Relaxed surfaces of Pb12Bi2Se15 (Cmcm)

Miller indices refer to the conventional cell with roughly a = 4.3 Å, b = 14.3 Å, c = 54.6 Å. A slab's termination, or an adsorbate's site, needn't be the most stable one. Unless it was free, the lattice is the bulk crystal's, which may come from another functional.

A (001) slab (8 Bi, 48 Pb and 60 Se atoms), relaxed in r2SCAN+rVV10:
116
Lattice="4.292 0 0 0 14.2582 0 0 0 69.2911" pbc="T T F"
Se 2.146 0.945 7.083
Pb 0 13.443 7.824
Se 0 3.979 8.788
Se 2.146 10.999 8.919
Bi 2.146 2.295 9.467
Bi 0 9.342 9.888
Se 0 0.151 10.539
Se 2.146 7.314 10.656
Pb 0 5.301 11.413
Pb 2.146 12.542 11.475
Se 0 10.433 12.398
Se 2.146 3.357 12.516
Pb 0 1.451 13.425
Pb 2.146 8.422 13.414
Se 0 6.555 14.407
Se 2.146 13.674 14.374
Pb 2.146 4.612 15.267
Pb 0 11.784 15.374
Se 0 2.63 16.201
Se 2.146 9.783 16.258
Pb 2.146 0.707 17.146
Pb 0 7.829 17.151
Se 2.146 5.856 18.123
Se 0 12.969 18.065
Pb 0 3.916 19.036
Pb 2.146 11.007 19.041
Se 2.146 1.921 19.955
Se 0 9.077 20.014
Pb 2.146 7.108 20.9
Pb 0 14.252 20.914
Se 0 5.144 21.815
Se 2.146 12.282 21.829
Pb 2.146 3.208 22.762
Pb 0 10.335 22.772
Se 0 1.232 23.692
Se 2.146 8.387 23.732
Pb 2.146 13.53 24.647
Pb 0 6.413 24.655
Se 2.146 4.434 25.549
Se 0 11.6 25.653
Pb 0 2.491 26.473
Pb 2.146 9.605 26.521
Se 2.146 0.521 27.382
Se 0 7.653 27.401
Pb 2.146 5.744 28.406
Pb 0 12.87 28.378
Se 0 3.744 29.311
Se 2.146 10.91 29.36
Pb 2.146 1.774 30.297
Pb 0 8.949 30.319
Se 2.146 6.925 31.195
Se 0 14.129 31.427
Bi 0 5.01 32.03
Bi 2.146 12.036 32.215
Se 2.146 3.207 32.806
Se 0 10.265 32.918
Pb 0 1.133 34.206
Se 0 6.331 34.605
Se 2.146 13.46 34.686
Pb 2.146 8.262 35.085
Se 2.146 3.135 36.373
Se 0 10.336 36.485
Bi 0 4.907 37.076
Bi 2.146 12.139 37.261
Se 2.146 7 37.864
Se 0 14.054 38.096
Pb 2.146 1.82 38.972
Pb 0 8.903 38.994
Se 0 3.78 39.931
Se 2.146 10.873 39.98
Pb 2.146 5.741 40.913
Pb 0 12.874 40.886
Se 2.146 0.524 41.89
Se 0 7.65 41.909
Pb 0 2.475 42.77
Pb 2.146 9.62 42.819
Se 2.146 4.471 43.638
Se 0 11.563 43.742
Pb 0 6.401 44.644
Pb 2.146 13.542 44.636
Se 0 1.258 45.559
Se 2.146 8.361 45.6
Pb 2.146 3.206 46.519
Pb 0 10.337 46.529
Se 0 5.153 47.462
Se 2.146 12.273 47.476
Pb 2.146 7.123 48.377
Pb 0 14.237 48.392
Se 2.146 1.948 49.277
Se 0 9.051 49.336
Pb 0 3.878 50.25
Pb 2.146 11.045 50.256
Se 2.146 5.84 51.226
Se 0 12.985 51.168
Pb 2.146 0.7 52.14
Pb 0 7.837 52.145
Se 0 2.654 53.033
Se 2.146 9.759 53.09
Pb 2.146 4.655 53.917
Pb 0 11.741 54.024
Se 0 6.545 54.917
Se 2.146 13.684 54.884
Pb 0 1.293 55.877
Pb 2.146 8.58 55.866
Se 0 10.486 56.775
Se 2.146 3.304 56.893
Pb 0 5.413 57.816
Pb 2.146 12.431 57.878
Se 0 0.184 58.635
Se 2.146 7.28 58.752
Bi 2.146 2.213 59.403
Bi 0 9.424 59.824
Se 0 3.87 60.372
Se 2.146 11.108 60.503
Pb 2.146 6.314 61.467
Se 0 8.074 62.208

A (001) slab (4 Bi, 24 Pb and 30 Se atoms), relaxed in r2SCAN+rVV10 with the first 48 atoms held:
58
Lattice="4.292 0 0 2.146 7.1291 0 0 0 67.5272" pbc="T T F"
Pb 4.292 5.263 11.558
Se 2.146 3.342 12.494
Pb 4.292 1.337 13.443
Se 4.292 6.582 14.448
Pb 2.146 4.608 15.358
Se 4.292 2.656 16.249
Pb 2.146 0.7 17.194
Se 2.146 5.865 18.13
Pb 4.292 3.902 19.071
Se 2.146 1.959 20.023
Pb 0 0 20.938
Se 4.292 5.17 21.853
Pb 2.146 3.227 22.804
Se 4.292 1.264 23.746
Pb 4.292 6.429 24.682
Se 2.146 4.473 25.627
Pb 4.292 2.521 26.518
Se 2.146 0.547 27.427
Pb 2.146 5.792 28.433
Se 4.292 3.787 29.382
Pb 2.146 1.866 30.318
Se 2.146 6.957 31.31
Bi 4.292 5.075 32.166
Se 2.146 3.19 32.882
Pb 4.292 1.428 34.646
Se 4.292 6.496 34.646
Se 2.146 3.19 36.409
Bi 4.292 5.075 37.126
Se 2.146 6.957 37.981
Pb 2.146 1.866 38.973
Se 4.292 3.787 39.909
Pb 2.146 5.792 40.858
Se 2.146 0.547 41.864
Pb 4.292 2.521 42.773
Se 2.146 4.473 43.665
Pb 4.292 6.429 44.61
Se 4.292 1.264 45.545
Pb 2.146 3.227 46.487
Se 4.292 5.17 47.438
Pb 0 0 48.353
Se 2.146 1.959 49.268
Pb 4.292 3.902 50.22
Se 2.146 5.865 51.161
Pb 2.146 0.7 52.097
Se 4.292 2.656 53.042
Pb 2.146 4.608 53.934
Se 4.292 6.582 54.843
Pb 4.292 1.337 55.849
Se 2.146 0.964 7.098
Pb 2.146 6.322 7.808
Se 4.292 3.947 8.881
Bi 2.146 2.18 9.565
Se 4.292 0.157 10.55
Se 2.146 3.341 56.831
Pb 4.292 5.502 57.834
Se 4.292 0.222 58.622
Bi 2.146 2.366 59.406
Se 4.292 3.95 60.321
